Relaxed surfaces of Ti2Co3Ni3 (P-6m2)

Miller indices refer to the conventional cell with roughly a = 5.1 Å, c = 4.1 Å. A slab's termination, or an adsorbate's site, needn't be the most stable one. Unless it was free, the lattice is the bulk crystal's, which may come from another functional.

A (0001) slab (9 Co, 9 Ni and 6 Ti atoms, net moment 9.5 μB), relaxed in r2SCAN with the first 8 atoms held:
24
Lattice="5.0519 0 0 -2.5259 4.3751 0 0 0 25.1427" pbc="T T F"
Co 1.218 0.703 11.527
Co 3.834 0.703 11.527
Ti 0 2.917 11.527
Co 2.526 2.968 11.527
Ni 0 1.413 13.616
Ti 2.526 1.458 13.616
Ni -1.302 3.669 13.616
Ni 1.302 3.669 13.616
Co 1.273 0.735 7.387
Co 3.779 0.735 7.387
Ti 0 2.917 7.385
Co 2.526 2.905 7.387
Ni 0 1.421 9.434
Ni -1.295 3.664 9.434
Ni 1.295 3.664 9.434
Ti 2.526 1.458 9.547
Co 1.221 0.705 15.704
Co 3.831 0.705 15.704
Ti 0 2.917 15.685
Co 2.526 2.966 15.704
Ni 0 1.468 17.732
Ti 2.526 1.458 17.655
Ni -1.255 3.641 17.732
Ni 1.255 3.641 17.732

A (10-10) slab (9 Co, 9 Ni and 6 Ti atoms, net moment 10.7 μB), relaxed in r2SCAN with the first 8 atoms held:
24
Lattice="4.1771 0 0 0 5.0519 0 0 0 26.3668" pbc="T T F"
Ti 2.089 2.526 11.725
Ni 2.089 0 11.77
Co 0 1.218 12.48
Co 0 3.834 12.48
Ni 2.089 1.224 13.89
Ni 2.089 3.828 13.89
Co 0 0 14.59
Ti 0 2.526 14.642
Ti 2.089 0 7.38
Ni 2.089 2.526 7.549
Co 0 1.315 8.052
Co 0 3.737 8.052
Ni 2.089 1.27 9.531
Ni 2.089 3.782 9.531
Co 0 2.526 10.178
Ti 0 0 10.253
Ni 2.089 2.526 16.125
Ti 2.089 0 16.15
Co 0 1.285 16.842
Co 0 3.767 16.842
Ni 2.089 1.325 18.303
Ni 2.089 3.726 18.303
Co 0 2.526 18.85
Ti 0 0 18.93

A (20-21) slab (18 Co, 18 Ni and 12 Ti atoms, net moment 21.9 μB), relaxed in r2SCAN with the first 16 atoms held:
48
Lattice="5.0519 0 0 2.5259 9.4304 0 0 0 24.7981" pbc="T T F"
Co 5.052 6.748 11.226
Co 1.308 1.997 11.294
Co 3.744 1.997 11.294
Ti 2.526 6.724 11.271
Ni 2.526 4.176 11.635
Ti 5.052 4.197 11.594
Ni 3.828 8.923 11.574
Ni 6.276 8.923 11.574
Co 2.526 1.018 13.164
Ti 5.052 0.994 13.209
Co 3.744 5.697 13.232
Co 6.359 5.697 13.232
Ni 1.302 3.193 13.512
Ni 3.75 3.193 13.512
Ti 5.052 7.898 13.532
Ni 2.526 7.877 13.572
Co 1.422 4.029 7.415
Co 3.919 4.021 7.391
Co 2.486 8.953 7.433
Ti 4.998 8.751 7.496
Ni 1.22 1.614 7.678
Ni 3.767 1.599 7.693
Ti 2.546 6.488 7.733
Ni 5.07 6.174 7.832
Co 5.071 3.098 9.257
Co 3.832 7.739 9.349
Co 6.268 7.747 9.342
Ti 2.552 3.012 9.382
Ti 5.048 0.552 9.63
Ni 3.796 5.242 9.631
Ni 6.31 5.235 9.629
Ni 2.52 0.465 9.696
Co 2.525 4.737 15.086
Ti 5.052 4.642 15.192
Co 3.771 9.398 15.174
Co 6.332 9.398 15.174
Ti 2.526 2.16 15.435
Ni 5.051 2.126 15.503
Ni 3.748 6.9 15.488
Ni 6.356 6.9 15.488
Co 2.526 8.495 16.978
Ti 5.051 8.32 17.09
Co 1.235 3.543 17.18
Co 3.817 3.543 17.18
Ti 2.527 5.64 17.267
Ni 5.053 5.75 17.329
Ni 1.279 1.107 17.356
Ni 3.772 1.107 17.357

A (10-13) slab (24 Co, 24 Ni and 16 Ti atoms, net moment 28.7 μB), relaxed in r2SCAN with the first 24 atoms held:
64
Lattice="5.0519 0 0 2.5259 13.7738 0 0 0 25.1225" pbc="T T F"
Co 1.218 1.937 10.69
Co 3.834 1.937 10.69
Ni 2.526 7.416 11.139
Ti 5.052 7.459 11.125
Co 2.526 13.7 11.33
Ti 5.052 13.651 11.346
Ni 1.302 5.396 11.781
Ni 3.75 5.396 11.781
Co 3.834 11.542 12.017
Co 6.27 11.542 12.017
Ni 5.052 3.247 12.465
Ti 2.526 3.29 12.452
Ti 2.526 9.482 12.673
Co 5.052 9.531 12.657
Ni 1.224 1.227 13.108
Ni 3.828 1.227 13.108
Co 3.744 7.373 13.344
Co 6.359 7.373 13.344
Ti 2.526 12.895 13.778
Ni 5.052 12.851 13.792
Ti 5.052 5.313 14
Co 2.526 5.362 13.984
Ni 3.828 10.832 14.435
Ni 6.276 10.832 14.435
Ti 5.052 12.394 7.531
Co 2.526 12.22 7.581
Ni 1.245 4.158 7.936
Ni 3.807 4.158 7.936
Co 3.81 10.266 8.073
Co 6.294 10.266 8.073
Ni 5.052 2.044 8.49
Ti 2.526 2.106 8.621
Ti 2.526 8.174 8.72
Co 5.052 8.228 8.699
Ni 1.219 0.001 9.081
Ni 3.832 0.001 9.081
Co 1.226 6.138 9.261
Co 3.825 6.138 9.261
Ni 5.052 11.593 9.811
Ti 2.526 11.662 9.914
Co 2.526 4.166 10.002
Ti 5.052 4.026 10.074
Ni 3.82 9.55 10.456
Ni 6.283 9.55 10.456
Co 1.219 3.206 14.671
Co 3.833 3.206 14.671
Ti 5.052 8.698 14.985
Ni 2.526 8.667 15.127
Ti 2.526 1.128 15.293
Co 5.052 1.177 15.307
Ni 1.262 6.627 15.8
Ni 3.79 6.627 15.8
Co 3.847 12.764 16.027
Co 6.257 12.764 16.027
Ti 2.526 4.537 16.293
Ni 5.052 4.558 16.372
Co 5.052 10.709 16.646
Ti 2.526 10.797 16.562
Ni 1.25 2.472 17.029
Ni 3.802 2.472 17.029
Co 3.785 8.65 17.205
Co 6.319 8.65 17.205
Ti 5.052 0.289 17.512
Ni 2.526 0.476 17.558

A (0001) slab (36 Co, 36 Ni and 24 Ti atoms, net moment 41 μB), relaxed in r2SCAN:
96
Lattice="5.0519 0 0 0 17.5002 0 0 0 27.2312" pbc="T T F"
Ni 1.274 12.451 7.449
Ni 3.778 12.451 7.449
Ni 0 10.377 7.523
Ni 2.526 14.62 7.46
Ni 1.282 16.807 7.539
Ni 3.77 16.807 7.539
Ti 2.526 10.221 7.625
Ti 0 14.655 7.588
Co 1.311 0.786 9.406
Co 3.74 0.786 9.406
Ti 0 2.898 9.421
Co 0 7.219 9.363
Co 1.204 9.391 9.424
Co 3.848 9.391 9.424
Co 2.526 2.944 9.458
Co 1.26 5.099 9.453
Co 3.792 5.099 9.453
Ti 2.526 7.322 9.459
Ti 0 11.656 9.499
Co 2.526 11.708 9.473
Co 1.3 13.838 9.491
Co 3.752 13.838 9.491
Ti 2.526 16.016 9.542
Co 0 16.169 9.505
Ni 0 1.4 11.49
Ni 1.295 3.64 11.496
Ni 3.757 3.64 11.496
Ni 2.526 5.775 11.498
Ni 1.222 8.012 11.493
Ni 3.83 8.012 11.493
Ni 0 10.149 11.533
Ti 2.526 10.18 11.534
Ti 0 5.808 11.605
Ni 1.298 12.4 11.56
Ni 3.754 12.4 11.56
Ni 2.526 14.524 11.577
Ti 0 14.575 11.589
Ni 1.229 16.788 11.568
Ni 3.823 16.788 11.568
Ti 2.526 1.438 11.651
Co 1.208 0.682 13.64
Co 3.844 0.682 13.64
Ti 0 2.898 13.583
Co 2.526 2.956 13.609
Co 1.316 5.052 13.589
Co 3.736 5.052 13.589
Co 0 7.336 13.592
Ti 2.526 7.274 13.577
Co 1.208 9.432 13.591
Co 3.844 9.432 13.591
Ti 0 11.648 13.648
Co 2.526 11.707 13.622
Co 1.316 13.802 13.642
Co 3.736 13.802 13.642
Co 0 16.086 13.64
Ti 2.526 16.024 13.654
Ti 0 5.825 15.643
Ti 2.526 10.188 15.58
Ti 0 14.558 15.627
Ni 0 1.399 15.698
Ti 2.526 1.43 15.697
Ni 1.298 3.65 15.671
Ni 3.754 3.65 15.671
Ni 2.526 5.774 15.655
Ni 1.229 8.037 15.663
Ni 3.823 8.037 15.663
Ni 0 10.15 15.741
Ni 1.295 12.391 15.735
Ni 3.757 12.391 15.735
Ni 2.526 14.525 15.733
Ni 1.222 16.762 15.738
Ni 3.83 16.762 15.738
Ti 0 2.906 17.732
Co 1.3 5.087 17.74
Co 3.752 5.087 17.74
Ti 2.526 7.266 17.689
Co 0 7.419 17.726
Co 1.204 0.641 17.807
Co 3.848 0.641 17.807
Co 2.526 2.958 17.758
Co 1.311 9.537 17.826
Co 3.74 9.537 17.826
Ti 0 11.648 17.81
Co 2.526 11.694 17.773
Co 1.26 13.849 17.778
Co 3.792 13.849 17.778
Ti 2.526 16.072 17.772
Co 0 15.969 17.869
Ti 2.526 1.47 19.606
Ti 0 5.905 19.643
Ni 0 1.627 19.708
Ni 1.282 8.057 19.693
Ni 3.77 8.057 19.693
Ni 1.274 3.701 19.782
Ni 3.778 3.701 19.782
Ni 2.526 5.87 19.771
